Relaxed structures: Fm-3m CaSe(100) on I4/mcm SrS2(001)

2 cells of CaSe(100) on 1 of SrS2(001), with [010] along [010]; the film is strained by +3.1% and +3.1% in the plane and −0.9% along its normal. The learned potential PET-MAD placed the film on the substrate, for up to three pairs of terminations. DFT then relaxed up to 6 Å on each side of the interface, with the rest of the substrate held and the rest of the film rigid, and the same atoms of each slab alone.

The interface (14 Ca, 20 S, 14 Se and 10 Sr atoms), relaxed in r2SCAN+rVV10:
58
Lattice="6.1029 0 0 0 6.1029 0 0 0 53.76" pbc="T T F"
S 2.316 0.745 7.458
S 3.786 5.364 7.458
Sr 3.056 3.053 9.082
Sr 0.003 6.098 9.073
S 0.743 2.308 10.928
S 5.358 3.8 10.935
S 3.799 0.743 11.034
S 2.304 5.358 11.034
Sr 0 0 12.902
Sr 3.051 3.051 12.902
S 2.308 0.743 14.811
S 5.359 2.308 14.811
S 0.743 3.795 14.811
S 3.795 5.359 14.811
Sr 0 0 16.72
Sr 3.051 3.051 16.72
S 3.795 0.743 18.629
S 0.743 2.308 18.629
S 5.359 3.795 18.629
S 2.308 5.359 18.629
Sr 0 0 20.538
Sr 3.051 3.051 20.538
S 2.305 0.746 22.399
S 3.798 5.356 22.4
S 5.356 2.304 22.511
S 0.747 3.798 22.511
Sr -0.001 0 24.375
Sr 3.051 3.05 24.375
S 3.789 0.737 25.924
S 2.311 5.362 25.924
Se 1.439 1.606 28.568
Se 4.662 4.487 28.569
Ca 4.534 1.479 28.678
Ca 1.567 4.615 28.678
Ca 1.502 1.543 31.519
Ca 4.596 4.552 31.52
Se 4.551 1.498 31.556
Se 1.547 4.597 31.556
Se 1.522 1.522 34.467
Ca 4.574 1.522 34.467
Ca 1.522 4.574 34.467
Se 4.574 4.574 34.467
Ca 1.522 1.522 37.399
Se 4.574 1.522 37.399
Se 1.522 4.574 37.399
Ca 4.574 4.574 37.399
Se 1.522 1.522 40.331
Ca 4.574 1.522 40.331
Ca 1.522 4.574 40.331
Se 4.574 4.574 40.331
Se 4.573 1.524 43.241
Se 1.522 4.575 43.241
Ca 1.528 1.525 43.284
Ca 4.579 4.577 43.284
Ca 4.577 1.524 46.105
Ca 1.526 4.576 46.105
Se 1.524 1.525 46.216
Se 4.575 4.577 46.216

The strained slab of Fm-3m CaSe(100) alone (14 Ca and 14 Se atoms), relaxed in r2SCAN+rVV10:
28
Lattice="6.1029 0 0 0 6.1029 0 0 0 30.72" pbc="T T F"
Se 1.516 1.528 6.542
Se 4.568 4.579 6.543
Ca 4.572 1.526 6.654
Ca 1.518 4.576 6.654
Ca 1.517 1.526 9.476
Se 4.567 1.526 9.517
Se 1.515 4.578 9.517
Ca 4.572 4.578 9.476
Se 1.516 1.525 12.428
Ca 4.567 1.525 12.428
Ca 1.516 4.576 12.428
Se 4.567 4.576 12.428
Ca 1.516 1.525 15.36
Se 4.567 1.525 15.36
Se 1.516 4.576 15.36
Ca 4.567 4.576 15.36
Se 1.516 1.525 18.293
Ca 4.567 1.525 18.293
Ca 1.516 4.576 18.293
Se 4.567 4.576 18.293
Ca 1.521 1.528 21.245
Se 4.567 1.526 21.203
Se 1.515 4.577 21.203
Ca 4.573 4.579 21.245
Ca 4.571 1.527 24.067
Ca 1.52 4.578 24.067
Se 1.518 1.528 24.178
Se 4.569 4.579 24.178
